Relaxed point defects in InTe (P2/m)

Each is one defect in a periodic cell, named by the atoms that it adds and removes. Nearby atoms may have rearranged, and its site needn't be the most stable one. Unless it was free, the lattice is the bulk crystal's, which may come from another functional.

One In vacancy (In23Te24, charge +1, atomic moments summing to 1.2 μB), relaxed in r2SCAN+rVV10:
47
Lattice="0.3698 0 -10.0164 0 -12.9031 0 -13.4621 0 0.0268" pbc="T T T"
Te -9.583 -4.298 -9.745
In -12.222 -12.882 -8.905
In -12.222 -8.62 -8.897
In -12.32 -4.296 -8.843
In -9.065 -10.752 -8.453
In -8.754 -6.472 -8.115
In -8.739 -2.127 -8.121
Te -5.943 -6.46 -7.973
Te -5.93 -2.14 -7.985
Te -6.3 -10.747 -7.852
Te -12.905 -6.496 -7.086
Te -12.9 -2.097 -7.084
Te -11.581 -10.757 -7.031
In -5.648 -4.295 -6.129
In -5.777 -0.029 -6.052
Te -2.902 -12.865 -6.009
In -5.77 -8.572 -6.041
Te -2.898 -8.645 -6.012
Te -2.784 -4.311 -5.98
In -10.338 -2.053 -5.85
In -10.351 -6.536 -5.829
In -2.766 -2.122 -4.157
Te -10.249 -12.763 -4.134
In -2.859 -10.751 -4.115
Te -10.22 -8.733 -4.13
In -2.77 -6.489 -4.149
Te -10.186 -4.288 -4.104
In -7.322 -4.297 -3.855
In -7.451 -12.891 -3.782
In -7.433 -8.583 -3.765
Te -0.25 -10.759 -2.944
Te -0.199 -6.509 -2.856
Te -0.196 -2.109 -2.871
Te -7.175 -2.171 -1.959
Te -7.202 -10.744 -1.903
In -4.356 -6.464 -1.89
Te -7.169 -6.405 -1.941
In -4.359 -2.142 -1.898
In -4.399 -10.756 -1.83
In -0.873 -12.848 -1.101
In -0.879 -8.679 -1.092
In -0.827 -4.307 -1.13
Te -3.585 -8.598 -0.151
Te -3.558 -4.299 -0.212
Te -3.579 -0.01 -0.157
Te -9.921 -8.452 -0.005
Te -9.911 -0.147 -0.006

One In vacancy (In23Te24, charge +3), relaxed in r2SCAN+rVV10:
47
Lattice="0.3698 0 -10.0164 0 -12.9031 0 -13.4621 0 0.0268" pbc="T T T"
In -8.165 -2.529 -9.459
Te -8.999 -9.249 -9.219
In -12.363 -4.385 -8.921
In -11.983 -8.779 -8.789
In -12.286 -0.158 -8.823
Te -9.475 -0.373 -8.2
Te -6.555 -10.415 -8.131
In -8.589 -6.6 -8.083
Te -5.819 -6.323 -8.097
Te -5.805 -2.136 -8.023
Te -13.035 -10.838 -7.125
Te -12.808 -6.578 -7.127
Te -13.074 -2.282 -7.077
In -6.158 -12.76 -6.325
In -5.728 -8.432 -6.189
Te -3.214 -12.78 -6.139
Te -2.876 -8.568 -6.137
In -5.62 -4.287 -6.123
Te -2.786 -4.262 -6.025
In -10.527 -1.872 -5.988
In -10.255 -6.438 -5.9
In -11.445 -10.646 -4.829
In -2.941 -10.67 -4.275
Te -10.092 -4.098 -4.301
In -2.95 -2.037 -4.269
In -2.722 -6.449 -4.218
In -7.522 -12.697 -3.865
In -7.28 -4.312 -3.862
In -7.288 -8.557 -3.846
Te -10.179 -8.378 -3.801
Te -10.361 -0.086 -3.759
Te -0.294 -2.124 -3.108
Te -0.293 -10.716 -3.001
Te -0.102 -6.393 -3.026
Te -7.054 -10.679 -1.95
Te -7.082 -6.412 -1.952
Te -7.13 -2.046 -2.035
In -4.243 -6.449 -1.92
In -4.206 -10.671 -1.833
In -4.261 -2.068 -1.836
In -0.805 -4.248 -1.255
In -0.546 -8.486 -1.161
In -0.667 -0.064 -1.216
Te -3.369 -12.832 -0.183
Te -3.285 -8.532 -0.172
Te -3.494 -4.266 -0.243
Te -10.061 -4.778 -0.011

One In vacancy (In23Te24, charge -1), relaxed in r2SCAN+rVV10:
47
Lattice="0.3698 0 -10.0164 0 -12.9031 0 -13.4621 0 0.0268" pbc="T T T"
Te -9.612 -4.303 -9.861
Te -9.55 -12.74 -9.32
Te -9.543 -8.778 -9.295
In -12.326 -4.296 -8.878
In -12.323 -8.578 -8.809
In -12.324 -0.022 -8.807
In -8.763 -6.352 -8.065
In -8.763 -2.247 -8.074
Te -5.937 -6.446 -7.955
Te -5.939 -2.156 -7.954
Te -6.599 -10.75 -7.574
In -9.59 -10.755 -6.962
Te -12.636 -10.746 -7.016
Te -12.901 -6.4 -7.035
Te -12.901 -2.193 -7.025
Te -2.8 -12.865 -6.073
Te -2.804 -8.632 -6.07
In -5.763 -4.299 -6.084
In -5.674 -8.573 -6.029
Te -2.888 -4.297 -6.003
In -5.667 -0.021 -6.034
In -10.306 -6.342 -5.804
In -10.298 -2.265 -5.809
Te -10.011 -12.642 -4.592
Te -10.027 -8.852 -4.565
In -2.754 -10.746 -4.172
In -2.802 -6.486 -4.203
In -2.806 -2.101 -4.203
In -7.331 -8.571 -3.776
Te -10.304 -4.3 -3.835
In -7.428 -4.299 -3.773
In -7.32 -0.017 -3.778
Te -0.198 -10.752 -2.89
Te -0.237 -6.473 -2.949
Te -0.241 -2.117 -2.947
Te -7.201 -10.744 -1.904
In -4.396 -10.745 -1.943
In -4.399 -6.475 -1.945
Te -7.218 -6.438 -1.875
Te -7.227 -2.145 -1.881
In -4.408 -2.117 -1.948
In -0.823 -4.291 -1.173
In -0.83 -12.897 -1.09
In -0.818 -8.594 -1.099
Te -3.569 -4.29 -0.297
Te -3.59 -12.885 -0.236
Te -3.578 -8.605 -0.236

One In vacancy (In23Te24, charge -3), relaxed in r2SCAN+rVV10:
47
Lattice="0.3698 0 -10.0164 0 -12.9031 0 -13.4621 0 0.0268" pbc="T T T"
Te -9.531 -4.304 -9.804
Te -9.471 -12.787 -9.579
Te -9.485 -8.7 -9.638
In -12.181 -8.659 -8.852
In -12.244 -4.304 -8.888
In -12.176 -12.844 -8.837
Te -6.036 -10.758 -8.053
In -8.786 -6.483 -8.11
In -8.774 -2.134 -8.099
Te -5.943 -6.458 -8.001
Te -5.932 -2.163 -8.01
Te -12.716 -10.743 -7.056
Te -12.855 -6.447 -7.115
Te -12.846 -2.157 -7.112
In -9.383 -10.719 -6.938
In -5.725 -12.816 -6.204
In -5.749 -8.699 -6.194
Te -2.822 -12.897 -6.072
Te -2.841 -8.603 -6.065
In -5.752 -4.305 -6.148
Te -2.865 -4.299 -6.038
In -10.28 -6.496 -5.793
In -10.271 -2.137 -5.788
Te -10.222 -12.785 -4.185
In -2.747 -10.751 -4.217
In -2.766 -6.47 -4.213
In -2.764 -2.119 -4.214
Te -10.254 -8.683 -4.107
Te -10.262 -4.311 -3.958
In -7.446 -12.879 -3.946
In -7.471 -8.63 -3.935
In -7.407 -4.304 -3.842
Te -0.189 -10.756 -2.975
Te -0.195 -6.459 -2.99
Te -0.192 -2.139 -2.985
Te -7.165 -10.754 -2.011
In -4.367 -10.751 -1.977
Te -7.16 -6.475 -1.997
In -4.358 -6.464 -1.965
Te -7.163 -2.12 -2.005
In -4.358 -2.128 -1.965
In -0.753 -4.297 -1.181
In -0.719 -12.894 -1.112
In -0.724 -8.605 -1.123
Te -3.514 -12.889 -0.282
Te -3.515 -8.606 -0.285
Te -3.51 -4.293 -0.298

One In vacancy (In23Te24, charge +2, atomic moments summing to 0.6 μB), relaxed in r2SCAN+rVV10:
47
Lattice="0.3698 0 -10.0164 0 -12.9031 0 -13.4621 0 0.0268" pbc="T T T"
Te -9.285 -9.125 -9.361
In -8.146 -2.454 -9.421
In -12.029 -8.666 -8.856
In -12.363 -4.352 -8.889
In -12.252 -0.089 -8.823
In -8.643 -6.655 -8.152
Te -9.449 -0.301 -8.163
Te -6.333 -10.606 -8.1
Te -5.861 -6.403 -8.072
Te -5.765 -2.183 -7.994
Te -13.04 -10.765 -7.159
Te -12.849 -6.528 -7.104
Te -13.083 -2.22 -7.088
In -5.93 -12.756 -6.319
In -5.709 -8.59 -6.236
Te -3.03 -12.854 -6.08
Te -2.848 -8.592 -6.096
In -5.634 -4.342 -6.128
Te -2.795 -4.297 -6.005
In -10.533 -1.838 -5.987
In -10.26 -6.427 -5.937
In -11.446 -10.613 -4.871
Te -10.108 -4.08 -4.323
In -2.902 -10.707 -4.246
In -2.756 -6.475 -4.199
In -2.876 -2.09 -4.226
In -7.427 -12.7 -3.917
In -7.291 -8.588 -3.889
In -7.297 -4.301 -3.865
Te -10.187 -8.356 -3.819
Te -10.303 -0.03 -3.792
Te -0.28 -10.692 -2.977
Te -0.156 -6.414 -3.001
Te -0.243 -2.148 -3.049
Te -7.141 -6.426 -1.986
Te -7.121 -2.037 -2.027
Te -7.112 -10.687 -1.939
In -4.274 -10.691 -1.854
In -4.307 -6.445 -1.925
In -4.253 -2.079 -1.83
In -0.812 -4.276 -1.219
In -0.656 -0.042 -1.209
In -0.658 -8.473 -1.098
Te -3.363 -12.829 -0.189
Te -3.414 -8.544 -0.193
Te -3.511 -4.287 -0.232
Te -10.061 -4.68 0.018

One In vacancy (In23Te24, charge -2, atomic moments summing to 0.6 μB), relaxed in r2SCAN+rVV10:
47
Lattice="0.3698 0 -10.0164 0 -12.9031 0 -13.4621 0 0.0268" pbc="T T T"
Te -9.565 -4.294 -9.89
Te -9.517 -12.789 -9.491
Te -9.504 -8.724 -9.492
In -12.272 -4.296 -8.914
In -12.246 -8.604 -8.845
In -12.256 -0.001 -8.832
In -8.755 -6.388 -8.131
In -8.75 -2.208 -8.121
Te -5.919 -6.448 -7.995
Te -5.915 -2.156 -7.999
Te -6.41 -10.756 -7.754
Te -12.716 -10.745 -7.075
Te -12.861 -6.41 -7.093
Te -12.853 -2.192 -7.075
In -9.534 -10.756 -7.037
In -5.641 -12.892 -6.11
Te -2.762 -12.878 -6.106
In -5.653 -8.611 -6.109
Te -2.771 -8.624 -6.101
In -5.74 -4.297 -6.133
Te -2.863 -4.302 -6.033
In -10.265 -6.38 -5.839
In -10.253 -2.234 -5.827
Te -10.05 -12.691 -4.503
Te -10.069 -8.806 -4.485
In -2.715 -10.75 -4.217
In -2.773 -6.492 -4.229
In -2.775 -2.103 -4.232
In -7.342 -8.584 -3.866
Te -10.272 -4.308 -3.895
In -7.327 -0.02 -3.864
In -7.402 -4.301 -3.82
Te -0.202 -6.472 -2.995
Te -0.207 -2.124 -2.988
Te -0.165 -10.756 -2.933
Te -7.167 -10.749 -1.978
In -4.368 -10.748 -1.993
In -4.371 -6.477 -1.974
In -4.374 -2.12 -1.977
Te -7.183 -6.452 -1.94
Te -7.188 -2.144 -1.937
In -0.771 -4.297 -1.208
In -0.761 -8.596 -1.126
In -0.771 0.001 -1.114
Te -3.551 -12.879 -0.28
Te -3.54 -8.615 -0.28
Te -3.519 -4.294 -0.327

One Te vacancy (In24Te23, charge +2), relaxed in r2SCAN+rVV10:
47
Lattice="0.3698 0 -10.0164 0 -12.9031 0 -13.4621 0 0.0268" pbc="T T T"
Te -9.558 -8.643 -9.787
Te -9.55 -4.267 -9.778
In -12.314 -8.579 -8.884
In -12.309 -4.33 -8.883
In -12.967 -0.003 -8.668
Te -5.888 -10.754 -8.073
In -8.713 -6.457 -8.091
Te -5.905 -6.454 -8.079
Te -5.89 -2.156 -8.068
In -8.607 -10.359 -7.793
In -8.609 -2.54 -7.788
Te -12.878 -6.452 -7.054
Te -12.951 -10.649 -6.967
Te -12.958 -2.254 -6.964
In -5.679 -12.901 -6.173
In -5.649 -8.559 -6.153
Te -2.816 -12.897 -6.051
Te -2.805 -8.583 -6.068
In -5.652 -4.344 -6.15
Te -2.808 -4.31 -6.067
In -10.316 -6.459 -5.838
In -10.415 -10.793 -5.738
In -10.421 -2.114 -5.738
In -2.762 -10.724 -4.215
In -2.758 -6.443 -4.196
In -2.765 -2.16 -4.215
Te -10.226 -8.591 -3.972
Te -10.225 -4.317 -3.979
In -7.345 -8.604 -3.874
In -7.346 -4.302 -3.872
Te -10.201 -0.001 -3.92
In -7.304 0 -3.87
Te -0.171 -10.718 -2.963
Te -0.184 -6.452 -2.959
Te -0.171 -2.184 -2.968
Te -7.146 -10.756 -2
Te -7.156 -6.45 -2.005
Te -7.146 -2.142 -2.001
In -4.331 -10.727 -1.948
In -4.339 -6.45 -1.937
In -4.331 -2.176 -1.946
In -0.829 -12.901 -1.318
In -0.82 -8.578 -1.161
In -0.814 -4.318 -1.162
Te -3.513 -12.9 -0.273
Te -3.532 -8.597 -0.243
Te -3.527 -4.299 -0.242

One Te vacancy (In24Te23, charge -2), relaxed in r2SCAN+rVV10:
47
Lattice="0.3698 0 -10.0164 0 -12.9031 0 -13.4621 0 0.0268" pbc="T T T"
Te -9.56 -12.847 -9.79
Te -9.492 -8.608 -9.613
Te -9.496 -4.191 -9.576
In -12.248 -8.518 -8.898
In -12.268 -0.015 -8.885
In -12.243 -4.187 -8.78
Te -5.97 -10.847 -7.986
Te -5.923 -6.457 -7.994
In -8.74 -6.413 -7.964
Te -5.918 -2.135 -8.009
In -8.779 -1.968 -7.859
In -8.839 -10.814 -7.813
Te -13.005 -10.684 -7.246
Te -12.873 -6.403 -7.061
Te -12.731 -2.059 -6.98
In -5.731 -8.669 -6.185
Te -2.853 -8.604 -6.057
In -5.712 -4.255 -6.145
Te -2.822 -4.289 -6.095
Te -2.69 -0.011 -6.138
In -5.63 -0.05 -5.956
In -10.655 -11.293 -5.651
In -10.34 -6.381 -5.713
In -10.069 -1.305 -5.438
In -2.757 -10.807 -4.26
In -2.708 -2.115 -4.262
In -2.783 -6.423 -4.239
Te -10.297 -8.76 -4.077
Te -10.212 -4.048 -4.041
In -7.444 -8.741 -3.934
In -7.707 -0.352 -3.917
In -7.387 -4.295 -3.842
Te -0.206 -10.762 -2.954
Te -0.208 -6.429 -2.994
Te -0.157 -2.149 -2.966
Te -7.244 -10.921 -2.108
In -4.436 -10.846 -2.062
Te -7.206 -6.551 -2.063
In -4.388 -6.466 -1.998
In -4.305 -2.176 -2.003
Te -7.068 -2.307 -1.822
In -0.79 -8.573 -1.175
In -0.716 -4.296 -1.126
In -0.788 -0.019 -1.15
Te -3.57 -8.663 -0.372
Te -3.484 -4.341 -0.309
Te -3.541 -0.01 -0.309

One Te vacancy (In24Te23, charge -4), relaxed in r2SCAN+rVV10:
47
Lattice="0.3698 0 -10.0164 0 -12.9031 0 -13.4621 0 0.0268" pbc="T T T"
Te -9.648 -8.554 -9.79
Te -9.608 -0.041 -9.766
Te -9.605 -4.316 -9.704
In -12.245 -12.866 -8.778
In -12.273 -8.627 -8.779
In -12.304 -4.301 -8.803
In -7.668 -10.706 -8.583
In -8.75 -6.509 -8.065
In -8.733 -2.126 -8.081
Te -5.952 -2.282 -7.991
Te -5.959 -6.505 -7.862
Te -12.908 -6.441 -7.01
Te -12.878 -2.15 -7.013
Te -12.533 -10.741 -6.927
In -5.82 -12.36 -6.686
In -5.871 -9.21 -6.464
In -9.605 -10.762 -6.189
In -5.833 -4.32 -6.064
Te -2.798 -12.89 -6.029
Te -2.839 -8.619 -6.005
Te -2.935 -4.301 -5.892
In -10.292 -6.519 -5.774
In -10.26 -2.105 -5.781
In -2.866 -10.761 -4.19
Te -10.18 -12.81 -4.078
Te -10.197 -8.704 -4.056
In -2.892 -6.535 -4.135
In -2.902 -2.051 -4.145
Te -10.3 -4.305 -3.967
In -7.208 -0.036 -4.039
In -7.245 -8.507 -3.915
In -7.426 -4.288 -3.71
Te -0.317 -10.754 -2.848
Te -0.314 -6.486 -2.838
Te -0.315 -2.115 -2.85
Te -7.278 -10.766 -1.95
In -4.512 -10.755 -1.957
In -4.489 -6.453 -1.878
Te -7.273 -2.125 -1.869
In -4.491 -2.135 -1.879
Te -7.268 -6.386 -1.791
In -0.851 -4.294 -1.07
In -0.875 -12.874 -0.996
In -0.894 -8.635 -0.997
Te -3.653 -12.868 -0.196
Te -3.673 -8.628 -0.203
Te -3.586 -4.291 -0.216

One Te vacancy (In24Te23, charge -3, atomic moments summing to 0.6 μB), relaxed in r2SCAN+rVV10:
47
Lattice="0.3698 0 -10.0164 0 -12.9031 0 -13.4621 0 0.0268" pbc="T T T"
Te -9.534 -12.896 -9.696
Te -9.452 -4.226 -9.613
Te -9.441 -8.702 -9.536
In -12.199 -8.583 -8.9
In -12.199 -4.282 -8.894
In -12.254 -0.007 -8.895
Te -5.98 -10.84 -7.961
Te -5.908 -6.453 -8.002
In -8.726 -6.436 -7.982
Te -5.946 -2.091 -7.99
In -8.824 -2.045 -7.727
In -8.861 -10.901 -7.636
Te -12.95 -10.714 -7.22
Te -12.88 -2.164 -7.162
Te -12.839 -6.434 -7.108
In -5.743 -8.667 -6.178
In -5.727 -4.233 -6.174
Te -2.639 -0.008 -6.179
Te -2.853 -8.606 -6.088
Te -2.835 -4.293 -6.1
In -5.626 -0.019 -5.86
In -10.307 -6.42 -5.72
In -10.638 -11.38 -5.377
In -10.438 -1.506 -5.4
In -2.726 -10.815 -4.3
In -2.79 -6.442 -4.26
In -2.717 -2.093 -4.295
Te -10.262 -8.683 -4.008
Te -10.248 -4.181 -3.979
In -7.944 -0.063 -3.972
In -7.418 -8.682 -3.885
In -7.401 -4.234 -3.872
Te -0.193 -6.445 -3.07
Te -0.165 -10.761 -3.002
Te -0.154 -2.145 -3.004
In -4.379 -10.802 -2.077
Te -7.167 -6.461 -2.052
In -4.357 -2.128 -2.062
Te -7.152 -10.772 -1.984
In -4.358 -6.453 -1.993
Te -7.122 -2.174 -1.937
In -0.711 -8.57 -1.205
In -0.705 -4.32 -1.201
In -0.753 -0.004 -1.179
Te -3.482 -8.632 -0.374
Te -3.469 -4.286 -0.359
Te -3.515 -0.001 -0.348

One interstitial In atom (In25Te24, charge +3), relaxed in r2SCAN+rVV10:
49
Lattice="0.3698 0 -10.0164 0 -12.9031 0 -13.4621 0 0.0268" pbc="T T T"
Te -9.5 -8.557 -9.813
Te -9.529 -4.3 -9.782
Te -9.49 -0.043 -9.818
In -12.215 -8.503 -8.944
In -12.198 -0.109 -8.94
In -12.239 -4.304 -8.837
In -8.835 -10.748 -8.179
In -2.39 -10.768 -8.053
In -8.731 -6.421 -8.069
In -8.72 -2.171 -8.076
Te -5.91 -6.449 -8.034
Te -5.902 -2.147 -8.03
Te -5.979 -10.757 -7.947
Te -12.89 -10.758 -7.263
Te -12.905 -6.462 -7.09
Te -12.891 -2.141 -7.088
In -5.776 -4.297 -6.156
In -5.889 -8.556 -6.134
In -5.88 -0.044 -6.117
Te -2.986 -12.883 -5.898
Te -2.997 -8.647 -5.915
Te -2.899 -4.279 -5.95
In -10.276 -10.756 -5.775
In -10.328 -6.442 -5.817
In -10.312 -2.169 -5.822
In -2.674 -6.401 -4.118
In -2.655 -2.182 -4.085
In -2.799 -10.756 -4.049
Te -10.327 -8.595 -3.957
Te -10.315 -0.01 -3.96
Te -10.273 -4.302 -3.95
In -7.42 -4.301 -3.867
In -7.476 -8.591 -3.81
In -7.461 -0.015 -3.794
Te -0.162 -10.748 -3.081
Te -0.107 -6.424 -3.01
Te -0.095 -2.181 -2.995
Te -7.163 -6.44 -1.958
Te -7.224 -10.745 -1.943
In -4.451 -10.74 -1.886
In -4.383 -6.435 -1.884
Te -7.16 -2.164 -1.949
In -4.377 -2.199 -1.847
In -0.615 -12.883 -1.251
In -0.642 -8.605 -1.255
In -0.689 -4.309 -1.145
Te -3.376 -12.826 -0.267
Te -3.4 -8.651 -0.263
Te -3.459 -4.324 -0.231

One interstitial In atom (In25Te24, charge -1), relaxed in r2SCAN+rVV10:
49
Lattice="0.3698 0 -10.0164 0 -12.9031 0 -13.4621 0 0.0268" pbc="T T T"
Te -9.583 -8.598 -9.708
Te -9.524 -4.33 -9.666
Te -9.595 -0.028 -9.723
In -12.334 -8.563 -8.868
In -12.27 -4.308 -8.889
In -12.347 -0.05 -8.874
Te -5.889 -2.195 -8.295
Te -5.862 -6.48 -8.231
In -8.776 -10.767 -8.082
In -8.638 -6.494 -7.998
In -8.657 -2.139 -8.025
Te -5.926 -10.787 -7.712
Te -12.889 -10.755 -7.123
Te -12.827 -6.411 -7.052
Te -12.83 -2.194 -7.055
In -5.675 -4.303 -6.409
Te -2.512 -12.865 -6.206
Te -2.469 -8.567 -6.198
Te -2.811 -4.272 -6.151
In -5.431 -8.198 -5.839
In -10.284 -6.517 -5.769
In -10.283 -2.093 -5.781
In -5.448 -0.574 -5.812
In -10.44 -10.754 -5.695
In -7.358 -10.873 -5.278
In -2.785 -10.717 -4.392
In -2.677 -6.456 -4.34
In -2.681 -2.072 -4.346
In -7.32 -4.277 -4.071
Te -10.194 -4.294 -3.999
Te -10.6 -8.575 -3.853
Te -10.646 -0.035 -3.861
In -7.692 -8.709 -3.521
In -7.776 -12.829 -3.355
Te -0.307 -10.733 -2.923
Te -0.19 -6.393 -2.934
Te -0.202 -2.184 -2.927
In -4.431 -10.727 -2.113
In -4.344 -6.468 -2.133
Te -7.156 -6.334 -2.06
In -4.341 -2.092 -2.129
Te -7.157 -2.283 -1.974
Te -7.163 -10.702 -1.418
In -0.834 -8.548 -1.165
In -0.843 -0.013 -1.171
In -0.844 -4.289 -1.126
Te -3.589 -12.864 -0.384
Te -3.583 -8.586 -0.385
Te -3.601 -4.28 -0.419

One interstitial In atom (In25Te24, charge -3), relaxed in r2SCAN+rVV10:
49
Lattice="0.3698 0 -10.0164 0 -12.9031 0 -13.4621 0 0.0268" pbc="T T T"
Te -9.589 -8.521 -9.805
Te -9.598 -0.117 -9.815
Te -9.449 -4.328 -9.549
In -12.304 -8.568 -8.883
In -12.216 -4.309 -8.917
In -12.312 -0.054 -8.889
Te -5.93 -10.759 -8.487
In -8.728 -10.768 -8.218
In -8.691 -6.573 -7.902
Te -5.882 -6.477 -7.853
Te -5.895 -2.203 -7.888
In -8.695 -2.062 -7.928
Te -12.801 -10.758 -7.158
Te -12.881 -6.389 -7.106
Te -12.88 -2.224 -7.11
Te -2.374 -12.888 -6.152
In -5.317 -12.708 -6.235
In -5.303 -8.821 -6.175
Te -2.358 -8.581 -6.12
In -5.779 -4.314 -5.965
Te -2.893 -4.297 -6.019
In -10.159 -10.771 -5.785
In -10.377 -6.552 -5.707
In -10.366 -2.097 -5.725
In -7.085 -10.771 -5.075
In -2.697 -10.742 -4.299
In -2.809 -6.514 -4.251
In -2.809 -2.053 -4.274
In -7.721 -8.034 -4.01
In -7.757 -0.563 -4.031
Te -10.762 -12.871 -3.948
Te -10.723 -8.672 -3.917
Te -10.234 -4.314 -3.924
In -7.365 -4.306 -3.577
Te -0.274 -2.183 -2.957
Te -0.207 -10.746 -2.86
Te -0.271 -6.402 -2.946
Te -7.229 -10.724 -2.11
In -4.466 -10.734 -2.142
In -4.422 -6.481 -1.994
In -4.439 -2.08 -2.021
Te -7.164 -6.332 -1.587
Te -7.191 -2.214 -1.628
In -0.847 -0.023 -1.152
In -0.835 -8.56 -1.147
In -0.814 -4.284 -1.131
Te -3.588 -12.836 -0.355
Te -3.549 -4.266 -0.362
Te -3.578 -8.638 -0.346

One interstitial In atom (In25Te24, charge -2, atomic moments summing to 0.5 μB), relaxed in r2SCAN+rVV10:
49
Lattice="0.3698 0 -10.0164 0 -12.9031 0 -13.4621 0 0.0268" pbc="T T T"
Te -9.586 -0.09 -9.753
Te -9.566 -8.545 -9.736
Te -9.509 -4.323 -9.567
In -12.296 -8.597 -8.869
In -12.266 -4.314 -8.876
In -12.314 -0.025 -8.877
Te -5.943 -10.767 -8.736
In -8.691 -10.774 -8.163
In -8.727 -6.521 -7.891
Te -5.916 -6.389 -7.896
Te -5.941 -2.273 -7.875
In -8.745 -2.106 -7.91
Te -12.736 -10.76 -7.076
Te -12.908 -6.43 -7.084
Te -12.925 -2.189 -7.093
In -5.418 -12.688 -6.515
In -5.428 -8.823 -6.481
Te -2.552 -8.583 -6.136
Te -2.551 -0.023 -6.142
Te -2.911 -4.304 -5.982
In -5.795 -4.323 -5.864
In -10.118 -10.78 -5.71
In -10.398 -6.526 -5.689
In -10.413 -2.119 -5.707
In -6.938 -10.762 -5.109
In -2.743 -10.752 -4.312
In -2.855 -6.516 -4.21
In -2.867 -2.086 -4.212
In -7.598 -0.742 -4.127
In -7.564 -7.864 -4.049
Te -10.525 -8.647 -3.866
Te -10.263 -4.313 -3.886
Te -10.552 0 -3.873
In -7.396 -4.273 -3.489
Te -0.206 -10.746 -2.957
Te -0.275 -6.426 -2.97
Te -0.286 -2.17 -2.97
Te -7.207 -10.697 -2.252
In -4.438 -10.734 -2.115
In -4.434 -6.446 -1.928
In -4.453 -2.122 -1.931
Te -7.206 -2.165 -1.553
Te -7.178 -6.31 -1.513
In -0.808 -12.894 -1.181
In -0.791 -8.596 -1.173
In -0.796 -4.295 -1.144
Te -3.54 -12.832 -0.353
Te -3.53 -8.641 -0.351
Te -3.512 -4.278 -0.284

One interstitial Te atom (In24Te25, charge +2), relaxed in r2SCAN+rVV10:
49
Lattice="0.3698 0 -10.0164 0 -12.9031 0 -13.4621 0 0.0268" pbc="T T T"
Te -9.549 -4.349 -9.814
Te -9.551 -8.565 -9.7
Te -9.483 -12.871 -9.393
In -12.312 -8.533 -8.833
In -12.271 -4.324 -8.832
In -12.367 -0.001 -8.702
In -8.612 -2.365 -8.067
Te -5.903 -10.706 -7.994
In -8.715 -6.412 -8.013
Te -5.908 -6.443 -7.987
Te -5.843 -2.192 -7.987
In -8.67 -10.494 -7.87
Te -12.967 -10.679 -7.003
Te -12.865 -6.424 -6.983
Te -12.89 -2.207 -6.98
In -5.6 -12.883 -6.198
In -5.667 -8.556 -6.077
In -5.683 -4.328 -6.076
Te -2.749 -12.854 -6.045
Te -2.812 -8.566 -6.005
Te -2.815 -4.283 -6.007
In -10.298 -2.447 -5.895
In -10.472 -10.525 -5.757
In -10.298 -6.436 -5.747
Te -9.909 -0.062 -4.297
In -2.769 -10.712 -4.16
In -2.907 -2.097 -4.232
In -2.761 -6.421 -4.148
In -7.018 -12.898 -3.763
In -7.35 -8.586 -3.798
Te -10.239 -8.539 -3.83
Te -10.234 -4.327 -3.84
In -7.347 -4.312 -3.782
Te -0.216 -10.725 -2.879
Te -0.182 -6.439 -2.933
Te -0.321 -2.11 -2.873
Te -7.164 -10.745 -1.922
In -4.337 -10.705 -1.887
Te -7.145 -6.449 -1.903
In -4.334 -6.437 -1.889
Te -7.102 -2.136 -1.914
Te -11.146 -0.802 -1.858
In -4.277 -2.136 -1.814
In -0.815 -8.551 -1.113
In -0.781 -4.354 -1.094
In -0.857 -12.809 -1.046
Te -3.576 -12.849 -0.156
Te -3.53 -8.571 -0.189
Te -3.495 -4.299 -0.181

One interstitial Te atom (In24Te25, charge +4), relaxed in r2SCAN+rVV10:
49
Lattice="0.3698 0 -10.0164 0 -12.9031 0 -13.4621 0 0.0268" pbc="T T T"
Te -9.507 -8.502 -9.835
Te -9.548 -4.312 -9.766
Te -9.508 -0.095 -9.841
In -12.217 -8.402 -8.999
In -12.214 -0.229 -9.008
In -12.255 -4.337 -8.821
In -9.014 -10.748 -8.255
Te -2.329 -10.765 -8.182
In -8.711 -2.192 -8.066
In -8.713 -6.409 -8.04
Te -5.9 -6.449 -7.998
Te -5.897 -2.139 -8.01
Te -6.204 -10.748 -7.802
Te -12.824 -10.768 -7.398
Te -12.906 -2.156 -7.076
Te -12.904 -6.485 -7.045
In -5.925 -8.512 -6.058
In -5.77 -4.285 -6.134
In -5.894 -0.076 -6.063
Te -2.896 -4.305 -5.952
Te -2.987 -12.88 -5.929
Te -3.022 -8.655 -5.942
In -10.318 -6.444 -5.8
In -10.316 -2.183 -5.818
In -10.337 -10.754 -5.695
In -2.792 -10.755 -4.075
In -2.638 -6.45 -4.131
In -2.6 -2.192 -4.149
Te -10.28 -0.027 -3.95
Te -10.298 -8.588 -3.926
Te -10.27 -4.298 -3.936
In -7.422 -4.293 -3.852
In -7.422 -12.9 -3.708
In -7.447 -8.567 -3.694
Te -0.139 -10.758 -3.119
Te -0.086 -6.408 -3.055
Te -0.072 -2.236 -2.998
In -4.391 -10.68 -1.867
Te -7.189 -6.392 -1.883
In -4.422 -6.407 -1.924
Te -7.166 -2.173 -1.893
In -4.407 -2.19 -1.932
Te -7.175 -10.733 -1.845
In -0.591 -8.599 -1.321
In -0.595 -0.004 -1.326
In -0.711 -4.339 -1.14
Te -3.327 -12.846 -0.297
Te -3.491 -4.312 -0.297
Te -3.324 -8.561 -0.248
